Monoclinic MgTaVO2F8 from first principles

This crystal was built from MgV2O2F8 (C2/m; itself a constructed crystal) by replacing 50% of the V by Nb in an ordered pattern, then replacing Nb by Ta.

How was it computed?
We optimised the atoms and lattice with plane-wave r2SCAN+D3(BJ) in our DFT code, keeping the symmetry. We then ran G0W0@r2SCAN (VASP) on the result. For comparison we relaxed it with rVV10 (our DFT code).

Computing times, on virtual CPUs of a shared AMD EPYC server
Method | k-points | One run
r2SCAN+D3(BJ) (our DFT code) | 5×5×4 | 95 s on 1 CPU
rVV10 (our DFT code) | 5×5×4 | 64 s on 1 CPU
SCAN (VASP) | 5×5×4 | not given
DD-RSH-CAM (our DFT code) | 3×3×2 | 78 s on 1 CPU
HSE06+D3(BJ) (our DFT code) | 3×3×2 | 61 s on 1 CPU
G0W0@r2SCAN (VASP) | 3×3×2 | not given
G0W0+BSE (VASP) | 4×4×3 | not given
One run is the wall time to compute the 13-atom cell from scratch, at fixed geometry with those k-points, plus any analysis of its bands, orbitals and charges, which differs between methods. One run of DD-RSH-CAM (our DFT code) leaves out the run for its permittivity. Semilocal runs correct the energies, forces and stresses of HSE06+D3(BJ) (our DFT code) for a coarse k-mesh, and a single run's time leaves them out. The time of a method with +BSE in its name includes its semilocal bands and screening, but not the run whose gap it borrows.

The G0W0@r2SCAN gap is rough, as its basis and k-mesh aren't fully converged.

Where are the atoms?
Monoclinic, Cm (No. 8), with a = 8.735 Å, b = 6.534 Å, c = 7.547 Å, β = 117.7°
O 2a (0.215, 0, 0.522), 2a (0.770, 0, 0.450)
F 2a (0.109, 0, 0.831), 2a (0.882, 0, 0.180), 2a (0.458, 0, 0.135), 2a (0.553, 0, 0.861), 4b (0.167, 0.225, 0.163), 4b (0.336, 0.292, 0.841)
Mg 2a (0.005, 0, 0.016)
Ta 2a (0.308, 0, 0.778)
V 2a (0.692, 0, 0.219)

What does the calculation predict?
Property | r2SCAN+D3(BJ) | G0W0@r2SCAN | rVV10
Band gap (eV) | 2.67 | 6.46 | 2.14
Formation energy (eV/atom) | −3.245 | n/a | −3.136
Volume per atom (Å³) | 14.67 | n/a | 15.03
Bulk modulus (GPa) | n/a | n/a | 26

In r2SCAN+D3(BJ) the gap is direct; the valence edge is mainly O p; the conduction edge is mainly V d. QSGW in the program VASP has no result, as its cycles of GW didn't settle. Excitons were added by the Bethe-Salpeter equation (G0W0+BSE, in VASP), on r2SCAN bands moved rigidly to the gap of G0W0@r2SCAN. In tests, such excitons' binding energies lay 10 to 90% above those of published calculations. The ions are held still. In a polar crystal their screening weakens the real binding, at times severalfold if it is well under 1 eV. The equation's k-mesh and limited bands can put its refractive index 5% off, or 10% near the absorption edge. Too narrow a borrowed gap puts the excitons too low by as much, and an index too high. In G0W0+BSE, the lowest direct exciton's binding energy is 3.53 eV and the mean refractive index at 589 nm is 1.48. The binding energy counts from the smallest direct gap, and that exciton is dark or weak.

What is known of its stability?
At 0 K, r2SCAN+D3(BJ) finds no imaginary vibration at the zone centre.